Relaxed structures from a DFT study of the etch step (*Si)2(*SiH)SiF + HF(g) + H2O(g) → (*Si)2SiF2 + *SiH2 + H2O(g) (HF breaking the Si-Si dimer bond, with H2O as the proton's relay; doped with As; As in place of a subsurface Si, two bonds from the site) on Si(100)-(2×1), with one H on each dimer atom

They can include metastable forms, forms that only their symmetry keeps from distorting, and reference structures, such as a clean host or a free molecule. Many lattices were held, and may come from another functional. Learned potentials proposed many of the starting structures, and made any amorphous part.

A slab (1 As, 1 F, 23 H and 55 Si atoms, net moment 1 μB), relaxed in r2SCAN+rVV10 with the first 32 atoms held:
80
Lattice="10.8715 0 0 0 10.8715 0 0 0 22.5" pbc="T T F"
H 0.806 0.806 6.005
H 6.239 0.804 6
H 1.912 1.912 6.005
H 7.35 1.914 6
H 3.524 3.524 6.005
H 8.957 3.522 6
H 4.63 4.63 6.005
H 10.068 4.632 6
H 0.804 6.239 6
H 6.242 6.242 6.005
H 7.348 7.348 6.005
H 1.914 7.35 6
H 3.522 8.957 6
H 8.959 8.959 6.005
H 4.632 10.068 6
H 10.066 10.066 6.005
Si 0 0 6.928
Si 5.436 0 6.928
Si 2.718 2.718 6.928
Si 8.154 2.718 6.928
Si 0 5.436 6.928
Si 5.436 5.436 6.928
Si 2.718 8.154 6.928
Si 8.154 8.154 6.928
Si 4.077 1.359 8.287
Si 9.513 1.359 8.287
Si 1.359 4.077 8.287
Si 6.795 4.077 8.287
Si 4.077 6.795 8.287
Si 9.513 6.795 8.287
Si 1.359 9.513 8.287
Si 6.795 9.513 8.287
Si 8.132 0.02 9.638
Si 5.472 2.685 9.638
Si 10.852 2.739 9.638
Si 8.185 5.4 9.635
Si 2.685 5.472 9.637
Si 0.02 8.132 9.638
Si 5.4 8.185 9.637
Si 2.738 10.854 9.638
Si 1.356 1.357 10.906
Si 4.023 4.024 10.869
Si 6.849 6.848 10.867
Si 9.516 9.516 10.901
Si 6.797 1.35 11.072
Si 9.516 4.073 11.068
Si 1.352 6.796 11.071
Si 4.073 9.519 11.068
Si 2.709 2.704 12.235
As 5.435 5.431 12.174
Si 8.17 8.169 12.227
Si 0 10.87 12.21
Si 2.707 8.165 12.449
Si 8.165 2.707 12.451
Si 10.866 5.436 12.465
Si 5.436 10.865 12.468
Si 9.593 1.275 13.703
Si 3.997 1.418 13.705
Si 1.417 3.995 13.703
Si 6.746 4.127 13.71
Si 4.129 6.744 13.704
Si 9.443 6.877 13.703
Si 6.879 9.441 13.703
Si 1.277 9.592 13.704
Si 2.206 0.502 14.921
Si 0.504 2.201 14.92
Si 4.929 3.212 14.887
Si 3.23 4.906 14.863
Si 7.647 5.949 14.892
Si 5.951 7.645 14.891
Si 10.367 8.663 14.92
Si 8.666 10.363 14.918
H 2.589 0.123 16.312
H 0.126 2.586 16.311
H 5.334 2.885 16.286
H 7.992 5.53 16.281
H 5.531 7.992 16.279
H 10.745 8.28 16.311
H 8.281 10.743 16.309
F 2.853 5.356 16.37

A slab (1 As, 2 F, 26 H, 1 O and 55 Si atoms, net moment 1 μB), relaxed in r2SCAN+rVV10 with the first 32 atoms held:
85
Lattice="10.8715 0 0 0 10.8715 0 0 0 25" pbc="T T F"
H 0.806 0.806 6.005
H 6.239 0.804 6
H 1.912 1.912 6.005
H 7.35 1.914 6
H 3.524 3.524 6.005
H 8.957 3.522 6
H 4.63 4.63 6.005
H 10.068 4.632 6
H 0.804 6.239 6
H 6.242 6.242 6.005
H 7.348 7.348 6.005
H 1.914 7.35 6
H 3.522 8.957 6
H 8.959 8.959 6.005
H 4.632 10.068 6
H 10.066 10.066 6.005
Si 0 0 6.928
Si 5.436 0 6.928
Si 2.718 2.718 6.928
Si 8.154 2.718 6.928
Si 0 5.436 6.928
Si 5.436 5.436 6.928
Si 2.718 8.154 6.928
Si 8.154 8.154 6.928
Si 4.077 1.359 8.287
Si 9.513 1.359 8.287
Si 1.359 4.077 8.287
Si 6.795 4.077 8.287
Si 4.077 6.795 8.287
Si 9.513 6.795 8.287
Si 1.359 9.513 8.287
Si 6.795 9.513 8.287
Si 8.131 0.024 9.637
Si 5.472 2.688 9.639
Si 10.848 2.74 9.638
Si 8.181 5.402 9.638
Si 2.689 5.472 9.638
Si 0.023 8.132 9.639
Si 5.401 8.181 9.639
Si 2.74 10.849 9.639
Si 1.353 1.354 10.9
Si 4.028 4.029 10.876
Si 6.844 6.843 10.879
Si 9.517 9.519 10.897
Si 6.797 1.356 11.074
Si 9.511 4.073 11.07
Si 1.36 6.799 11.073
Si 4.073 9.512 11.072
Si 2.703 2.701 12.223
As 5.432 5.429 12.208
Si 8.169 8.177 12.221
Si 0.001 10.869 12.212
Si 8.157 2.714 12.463
Si 10.87 5.436 12.457
Si 2.715 8.158 12.466
Si 5.436 10.865 12.463
Si 9.592 1.278 13.703
Si 3.992 1.42 13.689
Si 1.425 3.999 13.691
Si 4.129 6.744 13.748
Si 9.446 6.882 13.684
Si 6.874 9.439 13.703
Si 1.278 9.592 13.71
Si 6.747 4.12 13.754
Si 2.208 0.507 14.918
Si 0.508 2.209 14.911
Si 4.907 3.196 14.905
Si 3.213 4.903 14.903
Si 7.666 5.968 14.894
Si 5.963 7.655 14.92
Si 10.363 8.661 14.919
Si 8.664 10.364 14.913
H 2.596 0.138 16.311
H 0.12 2.598 16.302
H 5.283 2.754 16.278
H 8.107 5.582 16.267
H 5.563 8.028 16.304
H 10.735 8.274 16.311
H 8.278 10.753 16.306
F 2.73 5.345 16.374
F 5.514 5.301 17.189
H 6.146 4.682 17.554
H 8.102 3.869 17.653
H 7.072 2.74 17.791
O 7.264 3.641 18.076

A slab (1 As, 2 F, 26 H, 1 O and 55 Si atoms, net moment 1 μB), relaxed in r2SCAN+rVV10 with the first 32 atoms held:
85
Lattice="10.8715 0 0 0 10.8715 0 0 0 25" pbc="T T F"
H 0.806 0.806 6.005
H 6.239 0.804 6
H 1.912 1.912 6.005
H 7.35 1.914 6
H 3.524 3.524 6.005
H 8.957 3.522 6
H 4.63 4.63 6.005
H 10.068 4.632 6
H 0.804 6.239 6
H 6.242 6.242 6.005
H 7.348 7.348 6.005
H 1.914 7.35 6
H 3.522 8.957 6
H 8.959 8.959 6.005
H 4.632 10.068 6
H 10.066 10.066 6.005
Si 0 0 6.928
Si 5.436 0 6.928
Si 2.718 2.718 6.928
Si 8.154 2.718 6.928
Si 0 5.436 6.928
Si 5.436 5.436 6.928
Si 2.718 8.154 6.928
Si 8.154 8.154 6.928
Si 4.077 1.359 8.287
Si 9.513 1.359 8.287
Si 1.359 4.077 8.287
Si 6.795 4.077 8.287
Si 4.077 6.795 8.287
Si 9.513 6.795 8.287
Si 1.359 9.513 8.287
Si 6.795 9.513 8.287
Si 8.135 0.017 9.639
Si 5.472 2.686 9.637
Si 10.85 2.741 9.64
Si 8.184 5.401 9.636
Si 2.684 5.471 9.639
Si 0.024 8.127 9.641
Si 5.4 8.185 9.636
Si 2.735 10.861 9.637
Si 1.353 1.362 10.913
Si 4.018 4.019 10.869
Si 6.847 6.846 10.873
Si 9.522 9.513 10.905
Si 6.802 1.352 11.069
Si 9.517 4.078 11.069
Si 1.352 6.79 11.081
Si 4.072 9.526 11.056
Si 2.711 2.702 12.247
As 5.432 5.423 12.173
Si 8.179 8.16 12.233
Si 0.006 10.866 12.218
Si 8.169 2.707 12.45
Si 2.714 8.177 12.439
Si 0.009 5.408 12.481
Si 5.439 10.866 12.457
Si 9.598 1.278 13.704
Si 4.004 1.406 13.701
Si 1.448 3.988 13.734
Si 6.714 4.09 13.709
Si 4.138 6.757 13.677
Si 9.477 6.879 13.709
Si 6.897 9.46 13.693
Si 1.284 9.586 13.711
Si 4.796 3.296 14.809
Si 7.632 5.957 14.818
Si 2.212 0.497 14.921
Si 0.51 2.195 14.925
Si 5.952 7.664 14.852
Si 10.377 8.666 14.94
Si 8.678 10.368 14.919
Si 2.975 5.239 15.023
F 1.785 6.317 15.484
H 5.377 2.783 16.151
H 2.602 0.119 16.313
H 0.124 2.564 16.321
H 7.924 5.574 16.26
H 5.553 7.955 16.267
H 10.729 8.302 16.341
H 8.275 10.749 16.308
F 3.478 5.267 16.681
H 5.722 3.875 16.967
H 6.453 5.3 17.033
H 4.796 5.139 17.158
O 5.726 4.774 17.457

A slab (1 As, 2 F, 26 H, 1 O and 55 Si atoms, net moment 1 μB), relaxed in r2SCAN+rVV10 with the first 32 atoms held:
85
Lattice="10.8715 0 0 0 10.8715 0 0 0 25" pbc="T T F"
H 0.806 0.806 6.005
H 6.239 0.804 6
H 1.912 1.912 6.005
H 7.35 1.914 6
H 3.524 3.524 6.005
H 8.957 3.522 6
H 4.63 4.63 6.005
H 10.068 4.632 6
H 0.804 6.239 6
H 6.242 6.242 6.005
H 7.348 7.348 6.005
H 1.914 7.35 6
H 3.522 8.957 6
H 8.959 8.959 6.005
H 4.632 10.068 6
H 10.066 10.066 6.005
Si 0 0 6.928
Si 5.436 0 6.928
Si 2.718 2.718 6.928
Si 8.154 2.718 6.928
Si 0 5.436 6.928
Si 5.436 5.436 6.928
Si 2.718 8.154 6.928
Si 8.154 8.154 6.928
Si 4.077 1.359 8.287
Si 9.513 1.359 8.287
Si 1.359 4.077 8.287
Si 6.795 4.077 8.287
Si 4.077 6.795 8.287
Si 9.513 6.795 8.287
Si 1.359 9.513 8.287
Si 6.795 9.513 8.287
Si 8.133 0.023 9.637
Si 5.474 2.686 9.64
Si 10.869 2.732 9.638
Si 8.167 5.406 9.633
Si 2.687 5.474 9.639
Si 0.021 8.134 9.638
Si 5.404 8.166 9.637
Si 2.733 10.866 9.637
Si 1.384 1.378 10.944
Si 4.028 4.029 10.87
Si 6.821 6.818 10.911
Si 9.516 9.519 10.898
Si 9.516 4.075 11.024
Si 4.072 9.517 11.029
Si 6.801 1.354 11.077
Si 1.357 6.802 11.075
Si 0.006 0.003 12.209
Si 8.163 8.167 12.218
Si 2.752 2.737 12.283
As 5.407 5.385 12.26
Si 8.195 2.723 12.426
Si 10.833 5.44 12.425
Si 2.714 8.199 12.433
Si 5.423 10.84 12.431
Si 9.591 1.279 13.692
Si 4.024 1.385 13.708
Si 1.354 3.992 13.677
Si 4.138 6.814 13.724
Si 9.434 6.881 13.69
Si 6.869 9.44 13.685
Si 1.272 9.596 13.707
Si 6.808 4.102 13.752
Si 2.208 0.501 14.922
Si 0.494 2.192 14.926
Si 2.613 5.495 14.92
Si 7.676 5.954 14.931
Si 5.983 7.658 14.925
Si 10.35 8.67 14.91
Si 8.657 10.365 14.892
Si 5.561 2.57 15.019
H 6.597 1.576 15.428
F 1.61 6.561 15.588
F 3.254 4.792 16.222
H 2.582 0.126 16.318
H 0.119 2.588 16.315
H 4.984 3.127 16.26
H 8.105 5.562 16.298
H 5.558 8.063 16.295
H 10.676 8.33 16.322
H 8.283 10.732 16.29
H 4.791 5.165 17.359
O 5.699 5.378 17.603
H 5.621 6.077 18.259

A slab (1 As, 2 F, 26 H, 1 O and 55 Si atoms, net moment 1 μB), relaxed in r2SCAN+rVV10 with the first 32 atoms held:
85
Lattice="10.8715 0 0 0 10.8715 0 0 0 25" pbc="T T F"
H 0.806 0.806 6.005
H 6.239 0.804 6
H 1.912 1.912 6.005
H 7.35 1.914 6
H 3.524 3.524 6.005
H 8.957 3.522 6
H 4.63 4.63 6.005
H 10.068 4.632 6
H 0.804 6.239 6
H 6.242 6.242 6.005
H 7.348 7.348 6.005
H 1.914 7.35 6
H 3.522 8.957 6
H 8.959 8.959 6.005
H 4.632 10.068 6
H 10.066 10.066 6.005
Si 0 0 6.928
Si 5.436 0 6.928
Si 2.718 2.718 6.928
Si 8.154 2.718 6.928
Si 0 5.436 6.928
Si 5.436 5.436 6.928
Si 2.718 8.154 6.928
Si 8.154 8.154 6.928
Si 4.077 1.359 8.287
Si 9.513 1.359 8.287
Si 1.359 4.077 8.287
Si 6.795 4.077 8.287
Si 4.077 6.795 8.287
Si 9.513 6.795 8.287
Si 1.359 9.513 8.287
Si 6.795 9.513 8.287
Si 8.13 0.021 9.638
Si 5.47 2.685 9.639
Si 10.854 2.739 9.641
Si 8.187 5.399 9.635
Si 2.686 5.469 9.638
Si 0.02 8.131 9.638
Si 5.4 8.187 9.637
Si 2.737 10.857 9.639
Si 1.358 1.36 10.913
Si 4.019 4.019 10.875
Si 6.853 6.85 10.862
Si 9.515 9.516 10.899
Si 6.794 1.351 11.075
Si 9.517 4.072 11.071
Si 1.351 6.792 11.07
Si 4.074 9.526 11.069
As 5.442 5.427 12.163
Si 8.171 8.17 12.227
Si 10.869 10.869 12.208
Si 2.711 2.702 12.255
Si 2.703 8.171 12.438
Si 5.431 0.003 12.479
Si 8.164 2.705 12.452
Si 10.868 5.431 12.471
Si 9.596 1.277 13.704
Si 3.994 1.42 13.738
Si 1.409 3.988 13.725
Si 6.738 4.122 13.706
Si 4.135 6.751 13.676
Si 9.442 6.875 13.703
Si 6.879 9.443 13.703
Si 1.281 9.597 13.699
Si 3.239 4.923 14.839
Si 2.202 0.488 14.947
Si 0.5 2.186 14.944
Si 4.931 3.223 14.915
Si 7.644 5.945 14.886
Si 5.95 7.642 14.882
Si 10.37 8.664 14.912
Si 8.668 10.363 14.916
H 2.574 0.05 16.32
H 0.078 2.573 16.319
H 5.376 2.922 16.303
F 2.85 5.496 16.329
H 7.987 5.529 16.278
H 5.52 7.982 16.27
H 10.749 8.28 16.305
H 8.287 10.738 16.31
F 2.787 2.586 17.279
H 2.232 3.214 17.755
H 1.763 5.086 17.772
O 1.405 4.403 18.361
H 1.684 4.65 19.248

A slab (1 As, 2 F, 26 H, 1 O and 55 Si atoms, net moment 1 μB), relaxed in r2SCAN+rVV10 with the first 32 atoms held:
85
Lattice="10.8715 0 0 0 10.8715 0 0 0 25" pbc="T T F"
H 0.806 0.806 6.005
H 6.239 0.804 6
H 1.912 1.912 6.005
H 7.35 1.914 6
H 3.524 3.524 6.005
H 8.957 3.522 6
H 4.63 4.63 6.005
H 10.068 4.632 6
H 0.804 6.239 6
H 6.242 6.242 6.005
H 7.348 7.348 6.005
H 1.914 7.35 6
H 3.522 8.957 6
H 8.959 8.959 6.005
H 4.632 10.068 6
H 10.066 10.066 6.005
Si 0 0 6.928
Si 5.436 0 6.928
Si 2.718 2.718 6.928
Si 8.154 2.718 6.928
Si 0 5.436 6.928
Si 5.436 5.436 6.928
Si 2.718 8.154 6.928
Si 8.154 8.154 6.928
Si 4.077 1.359 8.287
Si 9.513 1.359 8.287
Si 1.359 4.077 8.287
Si 6.795 4.077 8.287
Si 4.077 6.795 8.287
Si 9.513 6.795 8.287
Si 1.359 9.513 8.287
Si 6.795 9.513 8.287
Si 8.13 0.021 9.638
Si 5.47 2.685 9.639
Si 10.855 2.738 9.64
Si 8.188 5.399 9.634
Si 2.685 5.469 9.638
Si 0.02 8.131 9.638
Si 5.4 8.188 9.636
Si 2.737 10.857 9.64
Si 1.358 1.36 10.915
Si 4.017 4.018 10.875
Si 6.854 6.852 10.86
Si 9.515 9.516 10.9
Si 6.794 1.35 11.074
Si 9.519 4.072 11.07
Si 1.35 6.792 11.071
Si 4.074 9.526 11.068
As 5.44 5.43 12.158
Si 8.171 8.169 12.228
Si 10.868 10.87 12.209
Si 2.709 2.703 12.258
Si 2.701 8.172 12.438
Si 5.431 0.002 12.478
Si 8.167 2.704 12.45
Si 10.869 5.431 12.473
Si 9.598 1.278 13.706
Si 3.991 1.415 13.738
Si 1.407 3.987 13.731
Si 6.74 4.126 13.695
Si 4.132 6.75 13.674
Si 9.444 6.877 13.705
Si 6.879 9.444 13.704
Si 1.279 9.597 13.698
Si 3.237 4.923 14.841
Si 4.934 3.225 14.898
Si 7.642 5.946 14.881
Si 5.947 7.641 14.879
Si 10.37 8.665 14.917
Si 8.668 10.364 14.918
Si 2.199 0.485 14.95
Si 0.498 2.187 14.953
H 2.572 0.041 16.32
H 0.075 2.571 16.327
H 5.396 2.93 16.286
F 2.881 5.487 16.34
H 7.976 5.524 16.275
H 5.518 7.976 16.269
H 10.75 8.282 16.309
H 8.284 10.74 16.311
F 2.79 2.57 17.192
H 3.195 3.189 17.812
H 3.618 5.067 18.031
H 4.777 4.302 18.699
O 3.816 4.351 18.654

A slab (1 As, 2 F, 26 H, 1 O and 55 Si atoms, net moment 1 μB), relaxed in r2SCAN+rVV10 with the first 32 atoms held:
85
Lattice="10.8715 0 0 0 10.8715 0 0 0 25" pbc="T T F"
H 0.806 0.806 6.005
H 6.239 0.804 6
H 1.912 1.912 6.005
H 7.35 1.914 6
H 3.524 3.524 6.005
H 8.957 3.522 6
H 4.63 4.63 6.005
H 10.068 4.632 6
H 0.804 6.239 6
H 6.242 6.242 6.005
H 7.348 7.348 6.005
H 1.914 7.35 6
H 3.522 8.957 6
H 8.959 8.959 6.005
H 4.632 10.068 6
H 10.066 10.066 6.005
Si 0 0 6.928
Si 5.436 0 6.928
Si 2.718 2.718 6.928
Si 8.154 2.718 6.928
Si 0 5.436 6.928
Si 5.436 5.436 6.928
Si 2.718 8.154 6.928
Si 8.154 8.154 6.928
Si 4.077 1.359 8.287
Si 9.513 1.359 8.287
Si 1.359 4.077 8.287
Si 6.795 4.077 8.287
Si 4.077 6.795 8.287
Si 9.513 6.795 8.287
Si 1.359 9.513 8.287
Si 6.795 9.513 8.287
Si 8.131 0.024 9.638
Si 5.472 2.687 9.638
Si 10.849 2.739 9.639
Si 8.183 5.4 9.636
Si 2.688 5.472 9.639
Si 0.021 8.132 9.638
Si 5.4 8.182 9.638
Si 2.738 10.852 9.638
Si 1.354 1.357 10.902
Si 4.03 4.029 10.874
Si 6.844 6.841 10.873
Si 9.515 9.518 10.898
Si 6.798 1.356 11.075
Si 9.511 4.072 11.071
Si 1.355 6.797 11.07
Si 4.073 9.517 11.068
Si 2.706 2.705 12.227
As 5.446 5.419 12.197
Si 8.167 8.173 12.22
Si 0.003 10.867 12.21
Si 8.158 2.714 12.466
Si 10.862 5.439 12.458
Si 2.712 8.161 12.452
Si 5.434 10.869 12.464
Si 9.592 1.275 13.7
Si 3.997 1.426 13.696
Si 1.42 4.004 13.692
Si 4.132 6.742 13.714
Si 9.435 6.877 13.692
Si 6.868 9.436 13.699
Si 1.28 9.589 13.706
Si 6.75 4.121 13.759
Si 2.217 0.497 14.917
Si 0.52 2.196 14.897
Si 4.914 3.205 14.91
Si 3.224 4.906 14.874
Si 7.656 5.962 14.912
Si 5.952 7.646 14.905
Si 10.371 8.65 14.917
Si 8.671 10.348 14.896
H 2.593 0.132 16.314
H 0.151 2.585 16.299
H 5.267 2.837 16.308
H 8.046 5.598 16.3
H 5.533 8.007 16.289
H 10.736 8.273 16.313
H 8.284 10.722 16.299
F 2.812 5.36 16.367
O 8.131 2.755 16.59
H 8.005 1.799 16.66
H 9.087 2.884 16.668
H 7.179 3.712 17.549
F 6.61 4.288 18.04

A slab (1 As, 2 F, 26 H, 1 O and 55 Si atoms, net moment 1 μB), relaxed in r2SCAN+rVV10 with the first 32 atoms held:
85
Lattice="10.8715 0 0 0 10.8715 0 0 0 25" pbc="T T F"
H 0.806 0.806 6.005
H 6.239 0.804 6
H 1.912 1.912 6.005
H 7.35 1.914 6
H 3.524 3.524 6.005
H 8.957 3.522 6
H 4.63 4.63 6.005
H 10.068 4.632 6
H 0.804 6.239 6
H 6.242 6.242 6.005
H 7.348 7.348 6.005
H 1.914 7.35 6
H 3.522 8.957 6
H 8.959 8.959 6.005
H 4.632 10.068 6
H 10.066 10.066 6.005
Si 0 0 6.928
Si 5.436 0 6.928
Si 2.718 2.718 6.928
Si 8.154 2.718 6.928
Si 0 5.436 6.928
Si 5.436 5.436 6.928
Si 2.718 8.154 6.928
Si 8.154 8.154 6.928
Si 4.077 1.359 8.287
Si 9.513 1.359 8.287
Si 1.359 4.077 8.287
Si 6.795 4.077 8.287
Si 4.077 6.795 8.287
Si 9.513 6.795 8.287
Si 1.359 9.513 8.287
Si 6.795 9.513 8.287
Si 8.13 0.02 9.638
Si 5.47 2.685 9.638
Si 10.855 2.739 9.64
Si 8.187 5.4 9.636
Si 2.686 5.468 9.638
Si 0.021 8.129 9.638
Si 5.4 8.187 9.637
Si 2.738 10.856 9.64
Si 1.361 1.362 10.913
Si 4.021 4.02 10.874
Si 6.85 6.848 10.867
Si 9.513 9.513 10.898
Si 6.794 1.35 11.073
Si 9.52 4.074 11.071
Si 1.352 6.792 11.071
Si 4.074 9.524 11.07
As 5.437 5.429 12.167
Si 8.171 8.168 12.23
Si 10.869 10.868 12.201
Si 2.712 2.704 12.256
Si 8.161 2.71 12.447
Si 2.709 8.162 12.441
Si 5.432 0 12.478
Si 0 5.431 12.475
Si 9.589 1.275 13.692
Si 4.006 1.427 13.736
Si 1.425 3.999 13.73
Si 6.735 4.124 13.703
Si 4.129 6.737 13.692
Si 9.441 6.872 13.707
Si 6.874 9.438 13.705
Si 1.277 9.589 13.688
Si 2.2 0.489 14.917
Si 0.497 2.19 14.916
Si 4.938 3.225 14.924
Si 3.235 4.923 14.895
Si 7.641 5.943 14.888
Si 5.945 7.639 14.887
Si 10.369 8.665 14.912
Si 8.667 10.363 14.911
H 2.565 0.046 16.296
H 0.069 2.568 16.297
H 5.413 2.902 16.296
H 7.983 5.522 16.278
H 5.521 7.983 16.276
H 10.753 8.296 16.308
H 8.294 10.747 16.307
F 2.85 5.484 16.356
F 2.865 2.716 17.182
H 2.29 2.204 17.755
H 1.42 0.394 18.277
H 0.406 1.537 18.331
O 1.297 1.293 18.607

A slab (1 As, 2 F, 24 H and 55 Si atoms, net moment 1 μB), relaxed in r2SCAN+rVV10 with the first 32 atoms held:
82
Lattice="10.8715 0 0 0 10.8715 0 0 0 25" pbc="T T F"
H 0.806 0.806 6.006
H 6.239 0.804 6
H 1.912 1.912 6.006
H 7.35 1.914 6
H 3.524 3.524 6.006
H 8.957 3.522 6
H 4.63 4.63 6.006
H 10.068 4.632 6
H 0.804 6.239 6
H 6.242 6.242 6.006
H 7.348 7.348 6.006
H 1.914 7.35 6
H 3.522 8.957 6
H 8.959 8.959 6.006
H 4.632 10.068 6
H 10.066 10.066 6.006
Si 0 0 6.928
Si 5.436 0 6.928
Si 2.718 2.718 6.928
Si 8.154 2.718 6.928
Si 0 5.436 6.928
Si 5.436 5.436 6.928
Si 2.718 8.154 6.928
Si 8.154 8.154 6.928
Si 4.077 1.359 8.287
Si 9.513 1.359 8.287
Si 1.359 4.077 8.287
Si 6.795 4.077 8.287
Si 4.077 6.795 8.287
Si 9.513 6.795 8.287
Si 1.359 9.513 8.287
Si 6.795 9.513 8.287
Si 8.134 0.02 9.639
Si 0 2.732 9.64
Si 5.474 2.684 9.639
Si 8.17 5.406 9.635
Si 2.684 5.475 9.639
Si 0.019 8.135 9.638
Si 5.406 8.167 9.638
Si 2.732 10.869 9.637
Si 1.385 1.379 10.949
Si 4.022 4.024 10.865
Si 6.823 6.818 10.912
Si 9.516 9.517 10.905
Si 9.522 4.077 11.026
Si 4.073 9.523 11.028
Si 6.802 1.352 11.076
Si 1.352 6.803 11.074
Si 0.006 0.003 12.213
As 5.399 5.384 12.245
Si 8.164 8.163 12.229
Si 2.753 2.738 12.291
Si 8.201 2.72 12.419
Si 10.838 5.436 12.436
Si 2.708 8.206 12.422
Si 5.423 10.844 12.438
Si 9.594 1.28 13.696
Si 4.025 1.389 13.72
Si 1.367 3.998 13.694
Si 6.802 4.098 13.726
Si 4.129 6.817 13.698
Si 9.441 6.879 13.706
Si 6.873 9.445 13.694
Si 1.274 9.598 13.71
Si 2.208 0.5 14.931
Si 0.497 2.194 14.932
Si 2.652 5.488 14.936
Si 7.655 5.95 14.907
Si 5.965 7.656 14.908
Si 10.357 8.671 14.922
Si 8.662 10.367 14.902
Si 5.584 2.565 15.017
H 6.634 1.565 15.374
F 1.65 6.535 15.63
F 3.384 4.793 16.176
H 2.579 0.122 16.326
H 0.117 2.585 16.321
H 5.068 3.123 16.286
H 8.003 5.547 16.301
H 5.542 8.005 16.295
H 10.692 8.33 16.331
H 8.29 10.735 16.299

A slab (1 As, 2 F, 24 H and 55 Si atoms, net moment 1 μB), relaxed in r2SCAN+rVV10 with the first 32 atoms held:
82
Lattice="10.8715 0 0 0 10.8715 0 0 0 25" pbc="T T F"
H 0.806 0.806 6.005
H 6.239 0.804 6
H 1.912 1.912 6.005
H 7.35 1.914 6
H 3.524 3.524 6.005
H 8.957 3.522 6
H 4.63 4.63 6.005
H 10.068 4.632 6
H 0.804 6.239 6
H 6.242 6.242 6.005
H 7.348 7.348 6.005
H 1.914 7.35 6
H 3.522 8.957 6
H 8.959 8.959 6.005
H 4.632 10.068 6
H 10.066 10.066 6.005
Si 0 0 6.928
Si 5.436 0 6.928
Si 2.718 2.718 6.928
Si 8.154 2.718 6.928
Si 0 5.436 6.928
Si 5.436 5.436 6.928
Si 2.718 8.154 6.928
Si 8.154 8.154 6.928
Si 4.077 1.359 8.287
Si 9.513 1.359 8.287
Si 1.359 4.077 8.287
Si 6.795 4.077 8.287
Si 4.077 6.795 8.287
Si 9.513 6.795 8.287
Si 1.359 9.513 8.287
Si 6.795 9.513 8.287
Si 8.134 0.02 9.638
Si -0.001 2.732 9.639
Si 5.474 2.684 9.638
Si 8.169 5.406 9.634
Si 2.684 5.475 9.638
Si 0.019 8.134 9.638
Si 5.405 8.167 9.638
Si 2.732 10.868 9.636
Si 1.384 1.379 10.948
Si 4.022 4.024 10.864
Si 6.822 6.818 10.911
Si 9.516 9.516 10.903
Si 9.522 4.077 11.026
Si 4.073 9.522 11.027
Si 6.802 1.352 11.075
Si 1.353 6.803 11.074
Si 0.006 0.002 12.211
As 5.4 5.384 12.246
Si 8.164 8.162 12.227
Si 2.752 2.738 12.289
Si 8.201 2.719 12.419
Si 10.839 5.436 12.436
Si 2.708 8.205 12.423
Si 5.423 10.843 12.436
Si 9.594 1.28 13.693
Si 4.025 1.388 13.716
Si 1.368 3.998 13.694
Si 6.804 4.096 13.727
Si 4.13 6.817 13.702
Si 9.441 6.88 13.704
Si 6.873 9.444 13.692
Si 1.273 9.597 13.709
Si 2.209 0.5 14.928
Si 0.497 2.194 14.93
Si 2.642 5.497 14.939
Si 7.657 5.95 14.907
Si 5.968 7.657 14.908
Si 10.355 8.673 14.92
Si 8.661 10.369 14.899
Si 5.572 2.574 15.017
H 6.612 1.578 15.41
F 1.628 6.553 15.604
F 3.351 4.82 16.201
H 2.582 0.123 16.322
H 0.117 2.583 16.318
H 5.031 3.154 16.266
H 8.008 5.547 16.3
H 5.546 8.008 16.295
H 10.686 8.334 16.33
H 8.286 10.739 16.295
